Relaxed structures from a DFT study of the gas-phase protolysis ZrCl4 + H2O2 → Zr(OOH)Cl3 + HCl

They can include metastable forms and fragments. Learned potentials proposed many of the starting structures.

A free molecule (3 Cl, 1 H, 2 O and 1 Zr atoms, singlet), relaxed in ωB97X-D3(BJ):
7
pbc="F F F"
Zr -0.004 0.289 0.575
Cl -0.345 -1.325 2.22
Cl 2.245 0.677 0.048
Cl -0.911 2.303 1.313
O -1.108 0.046 -1.066
O -0.222 -1.102 -1.164
H 0.344 -0.887 -1.926

The reactants' complex (4 Cl, 2 H, 2 O and 1 Zr atoms, singlet), relaxed in ωB97X-D3(BJ):
9
pbc="F F F"
Zr 0.458 -0.002 1.04
Cl 0.818 0.39 3.297
Cl -1.806 0.681 0.915
Cl 0.759 -2.295 0.889
Cl 2.128 1.389 0.143
O 0.118 -0.104 -1.318
H 0.386 0.657 -1.859
O -1.11 -0.538 -1.878
H -1.752 -0.178 -1.23
